Relaxed structures from a DFT study of an In dangling bond (backed by two P and one O) near the interface of Al2O3 on In-terminated InP(001)

They can include metastable forms and reference structures, such as a clean host or a free molecule. Learned potentials proposed many of the starting structures, and made any amorphous part.

A reaction's end (Al58H2In56O98P48), relaxed in r2SCAN:
262
Lattice="11.8136 0 0 0 11.8136 0 0.3338 0.4991 31.6408" pbc="T T T"
In 0.62 0.221 0.095
In 8.958 3.051 0.149
O 7.827 10.71 0.144
In 11.45 6.17 0.183
In 6.039 11.777 0.495
In 2.895 9.021 0.994
In 8.834 9.12 1.042
H 5.238 5.48 1.403
P 7.395 1.746 1.698
P 1.735 1.864 1.672
P 4.312 4.426 1.677
P 10.243 4.58 1.757
P 1.308 7.336 1.834
P 10.645 10.661 1.774
P 7.186 7.399 1.862
P 4.467 10.599 2.068
In 8.959 0.215 3.149
In 0.052 3.037 3.135
In 2.84 0.349 3.342
In 5.871 3.207 3.252
In 2.944 5.861 3.253
In 8.799 6.02 3.304
In 11.836 9.045 3.327
In 5.853 8.973 3.436
P 10.347 1.677 4.717
P 10.326 7.525 4.731
P 7.468 10.517 4.678
P 4.49 1.667 4.778
P 1.422 4.515 4.761
P 7.375 4.567 4.81
P 4.329 7.465 4.77
P 1.523 10.502 4.79
In 5.96 0.151 6.194
In 11.811 0.178 6.196
In 2.975 3.116 6.23
In 8.892 3.11 6.239
In 5.897 6.071 6.239
In 11.821 6.059 6.208
In 8.889 9.037 6.205
In 2.965 9.023 6.266
P 1.49 1.637 7.696
P 7.412 1.629 7.709
P 4.433 4.598 7.719
P 10.356 4.6 7.714
P 1.473 7.544 7.709
P 7.393 7.574 7.683
P 4.475 10.505 7.699
P 10.353 10.512 7.693
In 2.983 0.174 9.16
In 8.896 0.171 9.183
In 5.937 3.13 9.165
In 11.847 3.126 9.174
In 2.97 6.086 9.174
In 8.883 6.103 9.154
In 5.936 9.04 9.184
In 11.823 9.04 9.168
P 4.453 1.665 10.641
P 7.414 4.63 10.636
P 1.483 10.527 10.64
P 10.379 1.648 10.661
P 1.484 4.633 10.653
P 4.469 7.542 10.653
P 10.365 7.558 10.657
P 7.419 10.511 10.66
In 5.97 0.224 12.106
In 2.977 3.165 12.091
In 8.919 3.175 12.092
In 5.969 6.1 12.148
In 2.951 9.018 12.065
In 8.895 9.033 12.124
In 11.841 6.098 12.158
In 11.845 11.993 12.162
P 4.449 10.504 13.475
P 1.487 1.742 13.591
P 7.448 1.732 13.57
P 4.466 4.612 13.59
P 10.381 4.605 13.642
P 7.481 7.543 13.65
P 1.5 7.601 13.63
P 10.334 10.51 13.626
In 3.026 12.03 14.902
In 2.993 6.088 15.045
In 5.985 9.142 14.961
In 8.911 0.271 15.065
In 5.937 3.145 15.073
In 11.761 8.999 15.123
In 11.836 3.16 15.177
In 8.942 6.042 15.176
P 4.605 7.559 16.434
P 1.403 10.718 16.369
P 4.625 1.444 16.451
P 7.271 10.745 16.463
P 7.415 4.548 16.645
P 1.555 4.676 16.593
P 10.397 1.62 16.664
P 10.482 7.422 16.745
In 2.976 9.105 17.435
In 8.819 9.109 17.534
In 3.042 2.919 17.652
In 6.321 6.425 17.954
In 0.333 0.415 18.18
In 8.838 2.974 18.165
In 6.034 0.34 18.449
In 0.464 6.157 18.445
O 1.493 7.938 18.352
O 7.291 8.103 18.598
O 1.5 2.019 18.787
O 7.757 1.397 19.149
O 4.424 3.306 19.157
H 9.611 4.048 19.282
O 2.664 10.146 19.293
O 8.606 10.243 19.35
O 3.351 5.981 19.66
Al 1.299 8.996 19.727
O 4.3 0.677 19.762
O 5.613 10.243 19.802
O 0.68 4.599 19.909
Al 7.121 9.297 19.906
Al 4.572 4.815 19.99
O 6.049 5.816 19.962
O 11.406 9.348 19.973
O 11.523 11.792 20.111
Al 1.094 2.919 20.234
Al 10.08 10.666 20.313
Al 3.955 10.84 20.312
O 11.71 6.953 20.627
Al 4.347 2.225 20.744
Al 7.924 1.424 20.957
O 11.378 2.476 21
O 6.216 2.183 21.13
Al 3.053 6.804 21.128
O 2.242 8.327 21.086
O 2.564 2.933 21.23
O 9.492 0.46 21.331
Al 0.415 5.501 21.392
O 7.132 8.239 21.376
Al 6.167 6.721 21.521
Al 10.946 8.348 21.487
O 4.716 4.023 21.589
O 9.55 9.553 21.595
O 8.497 3.07 21.697
Al 11.343 0.809 21.794
O 3.159 10.648 21.978
Al 10.225 3.271 22.126
Al 6.659 3.684 22.121
O 2.081 5.654 22.136
O 4.504 6.914 22.128
O 7.264 11.967 22.152
O 4.235 1.176 22.353
O 10.896 4.899 22.404
O 6.878 5.452 22.545
O 1.212 0.909 22.551
Al 3.036 4.077 22.588
O 9.841 7.401 22.629
Al 2.138 9.259 22.606
Al 8.446 8.581 22.662
O 0.319 9.072 22.672
Al 5.91 1.081 22.82
Al 8.917 11.538 23.005
Al 2.82 12.123 23.008
O 10.812 11.483 23.21
O 10.936 2.31 23.44
O 6.454 2.692 23.577
Al 10.215 6.039 23.647
O 1.578 3.735 23.768
O 2.858 8.117 23.782
O 8.52 9.997 23.84
Al 0.996 2.051 23.948
O 4.108 4.752 23.883
Al 3.787 6.573 23.954
O 7.577 7.727 24.015
Al 11.752 10.247 23.967
O 8.776 1.124 24.164
Al 7.177 6.04 24.234
O 1.774 10.363 24.219
O 8.884 5.214 24.421
O 6.087 0.46 24.606
O 2.757 1.242 24.551
O 11.681 6.368 24.618
Al 7.274 1.756 24.805
O 5.283 6.869 24.838
Al 1.149 5.111 24.872
Al 10.245 1.665 25.093
Al 2.387 9.005 25.241
Al 8.148 8.982 25.263
O 12.03 1.452 25.411
Al 5.002 4.57 25.395
O 6.739 4.788 25.413
O 2.579 5.978 25.395
O 10.987 9.598 25.412
O 6.335 9.616 25.564
O 9.437 7.615 25.731
O 10.176 3.351 25.95
Al 8.475 4.153 25.863
Al 11.358 7.799 25.876
Al 5.389 8.205 26.008
Al 3.663 1.428 26.061
Al 6.043 11.279 26.088
O 7.788 2.529 26.242
O 4.587 2.991 26.171
O 1.239 8.346 26.38
O 3.719 8.78 26.356
O 9.707 0.501 26.507
O 1.024 4.305 26.464
O 4.538 11.87 26.781
O 8.574 9.754 26.859
Al 10.256 10.567 26.866
Al 0.736 1.029 26.999
O 4.494 5.363 27.013
Al 2.595 5.145 27.132
Al 11.368 3.637 27.232
Al 9.328 6.679 27.209
O 6.566 7.511 27.192
O 12.076 11.216 27.22
O 2.372 1.519 27.31
O 11.092 6.654 27.267
O 8.663 5.083 27.385
O 6.911 12.135 27.429
Al 8.406 1.318 27.605
Al 2.595 8.127 27.748
Al 4.826 3.689 27.916
O 11.517 2.041 28.047
O 1.91 6.463 28.151
Al 7.586 8.926 28.172
Al 5.591 6.378 28.252
O 3.076 3.891 28.422
O 10.786 9.529 28.416
O 4.17 7.57 28.54
O 6.015 9.77 28.536
O 6.204 4.678 28.621
O 8.801 7.484 28.647
Al 5.365 12.208 28.57
O 4.856 2.141 28.721
O 8.552 2.704 28.745
Al 12.056 6.219 28.661
O 11.567 4.505 28.785
O 2.012 9.561 28.837
Al 0.43 10.423 28.759
Al 7.941 4.299 28.855
Al 3.031 1.953 28.951
O 9.212 12.168 29.089
Al 10.681 1.247 29.438
O 3.649 11.993 29.357
Al 5.178 8.625 29.544
Al 9.977 8.463 29.593
O 8.416 9.587 29.66
O 6.246 7.238 29.854
O 11.535 7.373 29.851
O 11.847 11.761 29.898
Al 3.016 10.531 29.986
Al 8.03 11.242 30.021
O 1.732 2.27 30.119
Al 0.505 3.551 30.149
O 6.429 12.051 30.052
O 8.402 4.967 30.461
O 10.896 2.524 30.722
In 3.243 5.365 30.665
O 4.181 9.408 30.707
O 1.061 5.011 30.956
In 7.859 6.906 31.096
O 9.71 8.021 31.342
O 2.084 10.81 31.435

A reaction's end (Al58H2In56O98P48), relaxed in HSE06:
262
Lattice="11.8136 0 0 0 11.8136 0 0.3338 0.4991 31.6408" pbc="T T T"
In 6.43 5.715 0.012
In 0.514 0.132 0.073
O 7.872 10.82 0.104
In 8.979 3.064 0.152
In 2.745 3.321 0.237
In 11.485 6.316 0.173
In 6.072 0.027 0.435
In 8.92 9.226 0.908
In 2.934 9.091 0.984
P 4.517 4.748 1.568
P 7.417 1.771 1.705
P 10.287 4.652 1.7
P 1.54 1.713 1.825
P 1.356 7.42 1.846
P 7.316 7.481 1.776
P 10.638 10.774 1.865
P 4.547 10.634 2.042
In 5.901 3.269 3.149
In 8.967 0.307 3.21
In 11.82 3.2 3.188
In 3.059 6.078 3.222
In 8.848 6.092 3.26
In 0.044 9.113 3.321
In 2.975 0.331 3.386
In 5.976 8.989 3.369
P 4.536 1.781 4.747
P 1.54 4.627 4.689
P 7.38 4.641 4.744
P 10.36 7.585 4.72
P 7.498 10.574 4.688
P 10.368 1.778 4.751
P 4.421 7.586 4.785
P 1.55 10.565 4.796
In 5.998 0.23 6.175
In 11.843 0.257 6.197
In 3.003 3.195 6.217
In 8.883 3.207 6.231
In 0.071 6.129 6.17
In 5.943 6.129 6.231
In 8.925 9.093 6.203
In 3.003 9.102 6.272
P 1.525 1.713 7.683
P 7.435 1.703 7.701
P 4.467 4.663 7.706
P 10.394 4.679 7.676
P 1.512 7.608 7.696
P 7.429 7.63 7.678
P 4.509 10.592 7.687
P 10.386 10.576 7.681
In 8.921 6.161 9.147
In 3.006 0.241 9.157
In 8.918 0.23 9.169
In 5.955 3.189 9.166
In 11.859 3.192 9.156
In 2.997 6.142 9.168
In 5.961 9.102 9.168
In 11.851 9.097 9.158
P 4.472 1.723 10.638
P 10.399 1.707 10.643
P 1.504 4.686 10.638
P 7.444 4.684 10.622
P 4.492 7.603 10.637
P 10.392 7.617 10.649
P 1.508 10.583 10.627
P 7.441 10.568 10.645
In 11.859 0.23 12.148
In 5.981 0.266 12.098
In 2.984 3.21 12.089
In 8.93 3.216 12.088
In 5.985 6.148 12.133
In 11.858 6.146 12.149
In 2.966 9.066 12.06
In 8.906 9.08 12.116
P 4.461 10.549 13.469
P 1.5 1.778 13.586
P 7.457 1.769 13.561
P 4.48 4.656 13.573
P 10.394 4.651 13.625
P 1.515 7.643 13.621
P 7.489 7.588 13.637
P 10.348 10.556 13.608
In 3.031 0.248 14.908
In 3.001 6.118 15.038
In 5.982 9.171 14.959
In 8.908 0.292 15.054
In 5.938 3.18 15.064
In 11.766 9.04 15.112
In 11.838 3.199 15.163
In 8.951 6.082 15.164
P 4.633 1.477 16.447
P 4.602 7.588 16.43
P 1.409 10.745 16.371
P 7.276 10.763 16.459
P 10.391 1.655 16.636
P 7.422 4.582 16.627
P 1.564 4.697 16.584
P 10.491 7.456 16.725
In 2.956 9.11 17.441
In 8.803 9.108 17.531
In 3.033 2.928 17.657
In 6.307 6.43 17.96
In 0.301 0.446 18.164
In 8.813 2.973 18.153
O 1.48 7.947 18.358
In 6.032 0.338 18.454
In 0.482 6.156 18.46
O 7.28 8.103 18.589
O 1.485 2.03 18.774
O 7.748 1.395 19.143
O 4.406 3.305 19.159
H 9.575 4.034 19.281
O 2.681 10.122 19.302
O 8.613 10.216 19.347
O 3.327 5.967 19.678
Al 1.304 8.99 19.747
O 4.304 0.666 19.753
O 5.625 10.246 19.805
O 0.656 4.583 19.905
Al 7.123 9.282 19.913
Al 4.551 4.806 20.006
O 6.023 5.814 19.955
O 11.417 9.34 20.007
O 11.497 11.786 20.076
Al 1.087 2.907 20.239
Al 10.078 10.64 20.323
Al 3.963 10.83 20.322
O 11.692 6.929 20.617
Al 4.346 2.216 20.746
Al 7.925 1.407 20.957
O 11.376 2.454 21.009
O 6.215 2.168 21.124
O 2.235 8.309 21.099
O 2.558 2.915 21.228
Al 3.035 6.782 21.153
O 9.489 0.433 21.331
Al 0.389 5.479 21.393
O 7.119 8.214 21.375
Al 6.155 6.696 21.53
Al 10.937 8.322 21.497
O 4.709 3.997 21.59
O 9.533 9.52 21.594
O 8.495 3.044 21.695
Al 11.335 0.782 21.79
O 3.148 10.632 21.981
Al 10.219 3.238 22.136
Al 6.655 3.657 22.125
O 2.054 5.625 22.135
O 4.494 6.882 22.135
O 7.266 11.949 22.141
O 4.239 1.15 22.341
O 10.872 4.872 22.401
O 1.201 0.888 22.546
O 6.874 5.423 22.545
Al 3.016 4.057 22.593
O 9.826 7.37 22.629
Al 2.125 9.239 22.622
Al 8.433 8.55 22.672
O 0.307 9.033 22.681
Al 5.913 1.056 22.813
Al 8.913 11.507 23.007
Al 2.815 12.116 22.994
O 10.81 11.442 23.192
O 10.927 2.285 23.453
O 6.455 2.657 23.57
Al 10.191 6.008 23.652
O 1.564 3.703 23.767
O 2.849 8.084 23.78
O 8.502 9.966 23.846
O 4.098 4.73 23.873
Al 0.981 2.019 23.954
Al 3.776 6.544 23.975
O 7.565 7.693 24.019
Al 11.732 10.204 23.971
O 8.777 1.095 24.16
Al 7.169 6.005 24.245
O 1.749 10.312 24.226
O 2.742 1.206 24.543
O 8.871 5.186 24.45
O 6.1 0.421 24.587
O 11.665 6.34 24.599
Al 7.275 1.723 24.797
Al 1.131 5.087 24.867
O 5.271 6.834 24.861
Al 10.229 1.64 25.113
Al 2.36 8.952 25.242
Al 8.134 8.95 25.284
O 12.014 1.42 25.417
Al 4.981 4.542 25.391
O 6.72 4.751 25.415
O 2.565 5.938 25.383
O 10.958 9.558 25.412
O 6.323 9.565 25.589
O 9.405 7.584 25.754
Al 8.453 4.128 25.907
Al 11.32 7.756 25.873
O 10.154 3.321 25.988
Al 3.646 1.386 26.063
O 4.558 2.956 26.134
Al 5.372 8.16 26.052
Al 6.043 11.241 26.064
O 7.774 2.491 26.238
O 1.205 8.305 26.376
O 3.691 8.741 26.355
O 9.688 0.468 26.502
O 0.994 4.277 26.453
O 4.534 11.816 26.747
O 8.557 9.722 26.887
Al 10.233 10.518 26.882
Al 0.711 0.974 27
O 4.458 5.317 27.01
Al 2.577 5.081 27.141
Al 11.372 3.591 27.247
O 11.057 6.536 27.206
Al 9.293 6.645 27.239
O 6.526 7.453 27.248
O 12.026 11.174 27.242
O 2.352 1.43 27.309
O 8.602 5.054 27.443
O 6.899 12.087 27.415
Al 8.385 1.295 27.599
Al 2.564 8.081 27.742
Al 4.77 3.641 27.893
O 11.506 1.996 28.051
O 1.895 6.423 28.108
Al 7.636 8.864 28.247
Al 5.519 6.324 28.264
O 3.032 3.788 28.365
O 10.787 9.429 28.419
O 4.125 7.544 28.532
Al 5.356 12.174 28.538
O 4.85 2.076 28.632
O 6.118 4.627 28.642
Al 12.056 6.134 28.563
O 6.072 9.68 28.631
O 8.815 7.479 28.659
O 8.519 2.687 28.754
O 11.65 4.43 28.824
O 1.974 9.526 28.847
Al 0.383 10.369 28.773
Al 3.032 1.92 28.938
Al 7.844 4.261 28.914
O 9.186 12.144 29.052
O 3.662 11.944 29.333
Al 10.644 1.224 29.425
Al 5.148 8.549 29.562
Al 9.988 8.406 29.672
O 8.46 9.552 29.747
O 11.455 7.111 29.817
O 6.077 7.082 29.939
O 11.775 11.711 29.905
Al 3.002 10.5 29.96
Al 8.015 11.211 29.988
O 6.42 12.034 30.027
O 1.711 2.145 30.144
Al 0.55 3.492 30.18
O 8.086 4.83 30.628
O 10.883 2.495 30.726
O 4.145 9.367 30.704
H 4.251 3.038 30.855
O 1.266 4.729 31.207
O 10.351 8.447 31.425
O 2.104 10.837 31.425

A reaction's end (Al58H2In56O98P48), relaxed in HSE06:
262
Lattice="11.8136 0 0 0 11.8136 0 0.3338 0.4991 31.6408" pbc="T T T"
In 0.608 0.22 0.113
In 11.362 6.314 0.126
O 7.874 10.803 0.114
In 8.96 3.071 0.189
In 6.073 11.786 0.501
In 2.929 9.079 0.996
In 8.932 9.243 0.968
H 4.022 3.715 1.169
P 1.798 1.877 1.65
P 7.454 1.718 1.743
P 10.302 4.623 1.73
P 4.814 4.741 1.746
P 1.353 7.368 1.796
P 7.345 7.467 1.821
P 10.694 10.761 1.869
P 4.535 10.601 2.091
In 0.126 3.091 3.091
In 9.027 0.264 3.24
In 3.021 6.011 3.208
In 2.912 0.379 3.327
In 6.08 3.187 3.332
In 8.891 6.06 3.295
In 0.088 9.081 3.321
In 5.975 8.965 3.404
P 10.442 1.758 4.736
P 1.549 4.562 4.691
P 10.403 7.564 4.734
P 7.525 10.538 4.704
P 4.554 1.716 4.767
P 4.428 7.512 4.771
P 1.593 10.541 4.787
P 7.49 4.632 4.853
In 0.067 0.217 6.191
In 6.02 0.187 6.195
In 3.043 3.16 6.221
In 0.109 6.091 6.171
In 8.957 9.063 6.215
In 8.988 3.157 6.276
In 5.962 6.101 6.26
In 3.033 9.064 6.257
P 1.557 1.679 7.688
P 7.476 1.668 7.705
P 4.491 4.629 7.724
P 10.457 4.655 7.714
P 1.544 7.578 7.697
P 7.457 7.605 7.693
P 4.535 10.543 7.697
P 10.418 10.55 7.688
In 3.034 0.205 9.156
In 8.948 0.197 9.179
In 0.097 3.155 9.178
In 5.992 3.155 9.167
In 3.023 6.116 9.176
In 8.95 6.131 9.155
In 5.99 9.071 9.184
In 11.88 9.066 9.158
P 4.5 1.692 10.638
P 7.469 4.657 10.628
P 4.516 7.574 10.65
P 1.531 10.555 10.631
P 10.427 1.679 10.653
P 1.539 4.662 10.657
P 10.418 7.593 10.655
P 7.466 10.542 10.658
In 6.003 0.242 12.103
In 3.018 3.18 12.095
In 8.954 3.19 12.091
In 6.009 6.119 12.138
In 2.988 9.041 12.064
In 8.931 9.053 12.122
In 11.883 0.2 12.152
In 11.88 6.122 12.154
P 4.478 10.527 13.474
P 7.475 1.748 13.566
P 1.521 1.755 13.589
P 4.504 4.633 13.582
P 10.411 4.629 13.629
P 1.533 7.623 13.627
P 7.507 7.565 13.642
P 10.368 10.533 13.615
In 3.046 12.037 14.911
In 3.018 6.097 15.036
In 5.998 9.15 14.96
In 8.923 0.269 15.054
In 5.959 3.158 15.07
In 11.783 9.02 15.117
In 11.853 3.175 15.16
In 8.966 6.059 15.164
P 4.609 7.572 16.432
P 1.419 10.73 16.378
P 4.64 1.463 16.451
P 7.284 10.748 16.458
P 10.399 1.638 16.637
P 7.435 4.566 16.632
P 1.573 4.681 16.579
P 10.498 7.439 16.728
In 2.964 9.095 17.446
In 8.809 9.095 17.53
In 3.035 2.914 17.654
In 6.314 6.416 17.956
In 0.305 0.433 18.166
In 8.821 2.955 18.152
In 6.026 0.33 18.45
In 0.481 6.146 18.442
O 1.48 7.937 18.36
O 7.283 8.092 18.587
O 1.482 2.025 18.774
O 7.736 1.39 19.145
O 4.398 3.302 19.163
H 9.582 4.009 19.287
O 2.673 10.117 19.303
O 8.605 10.214 19.343
O 3.315 5.966 19.676
Al 1.292 8.985 19.743
O 4.296 0.664 19.759
O 5.615 10.242 19.796
O 0.648 4.587 19.902
Al 7.115 9.279 19.901
Al 4.539 4.806 20.004
O 6.011 5.814 19.954
O 11.406 9.342 19.999
O 11.487 11.789 20.081
Al 1.077 2.91 20.231
Al 10.068 10.644 20.318
Al 3.953 10.829 20.319
O 11.687 6.937 20.622
Al 4.335 2.215 20.745
Al 7.907 1.411 20.956
O 11.366 2.458 21.001
O 6.2 2.174 21.126
Al 3.021 6.786 21.146
O 2.224 8.314 21.101
O 2.545 2.918 21.226
O 9.473 0.438 21.328
Al 0.379 5.484 21.388
O 7.106 8.217 21.367
Al 6.141 6.701 21.524
Al 10.926 8.328 21.493
O 4.694 4.004 21.593
O 9.524 9.527 21.591
O 8.48 3.049 21.694
Al 11.321 0.789 21.789
O 3.139 10.637 21.983
Al 10.206 3.243 22.123
Al 6.641 3.661 22.124
O 2.043 5.632 22.137
O 4.479 6.889 22.133
O 7.247 11.956 22.145
O 4.224 1.158 22.347
O 10.859 4.875 22.395
O 1.189 0.889 22.548
O 6.857 5.429 22.542
Al 3.005 4.061 22.587
O 9.806 7.375 22.621
Al 2.112 9.248 22.62
Al 8.417 8.556 22.662
O 0.294 9.042 22.68
Al 5.896 1.062 22.821
Al 8.897 11.512 22.999
Al 2.802 12.121 22.996
O 10.794 11.452 23.194
O 10.913 2.282 23.436
O 6.44 2.664 23.572
Al 10.176 6.015 23.641
O 1.547 3.71 23.757
O 2.834 8.096 23.782
O 8.484 9.972 23.833
Al 0.963 2.027 23.945
O 4.073 4.739 23.881
Al 3.759 6.556 23.956
O 7.534 7.707 24.008
Al 11.72 10.215 23.969
O 8.759 1.095 24.155
Al 7.161 6.014 24.235
O 1.737 10.323 24.227
O 8.854 5.198 24.44
O 2.73 1.219 24.545
O 6.076 0.436 24.608
O 11.65 6.351 24.585
Al 7.263 1.729 24.796
Al 1.111 5.094 24.848
O 5.24 6.842 24.861
Al 10.211 1.64 25.098
Al 2.342 8.963 25.244
Al 8.107 8.968 25.268
O 11.998 1.441 25.413
Al 4.963 4.581 25.398
O 6.703 4.768 25.41
O 2.537 5.957 25.381
O 10.951 9.573 25.412
O 6.29 9.592 25.578
O 9.385 7.604 25.731
O 10.13 3.326 25.948
Al 8.433 4.139 25.896
Al 11.303 7.77 25.861
Al 5.345 8.183 26.035
Al 3.628 1.418 26.061
Al 6.021 11.263 26.1
O 7.757 2.504 26.232
O 4.53 2.993 26.171
O 0.989 4.279 26.436
O 1.192 8.308 26.381
O 3.667 8.757 26.366
O 9.673 0.481 26.503
O 4.517 11.873 26.781
O 8.526 9.751 26.859
Al 10.215 10.536 26.88
Al 0.696 0.992 26.996
O 4.434 5.35 27.014
Al 2.546 5.128 27.103
Al 11.343 3.585 27.202
O 11.043 6.563 27.188
Al 9.28 6.667 27.218
O 6.493 7.481 27.231
O 12.038 11.187 27.234
O 2.33 1.497 27.303
O 8.59 5.074 27.423
O 6.875 12.124 27.45
Al 8.375 1.315 27.607
Al 2.53 8.108 27.753
Al 4.759 3.676 27.909
O 11.482 2.001 28.041
O 1.859 6.425 28.15
Al 7.593 8.899 28.215
Al 5.516 6.357 28.265
O 3.013 3.89 28.421
O 10.738 9.51 28.422
O 6.116 4.659 28.634
Al 11.986 6.138 28.59
O 8.778 7.516 28.619
O 4.092 7.555 28.554
O 6.013 9.717 28.573
Al 5.331 12.219 28.577
O 4.792 2.138 28.729
O 8.474 2.706 28.742
O 11.521 4.436 28.746
Al 0.365 10.403 28.782
Al 2.976 1.922 28.947
Al 7.849 4.288 28.903
O 1.95 9.54 28.858
O 9.182 12.173 29.072
O 3.611 11.973 29.341
Al 10.656 1.226 29.445
Al 5.136 8.59 29.549
Al 9.931 8.451 29.647
O 8.397 9.582 29.709
O 11.389 7.222 29.756
O 6.108 7.145 29.917
O 11.817 11.751 29.924
Al 2.976 10.516 29.978
Al 8.002 11.242 29.999
O 1.686 2.263 30.117
Al 0.446 3.538 30.136
O 6.394 12.049 30.065
In 3.089 5.324 30.534
O 8.11 4.852 30.614
O 10.843 2.521 30.72
O 4.142 9.396 30.701
O 0.975 5.018 30.918
O 10.238 8.433 31.415
O 2.099 10.842 31.45
In 6.854 6.28 31.615
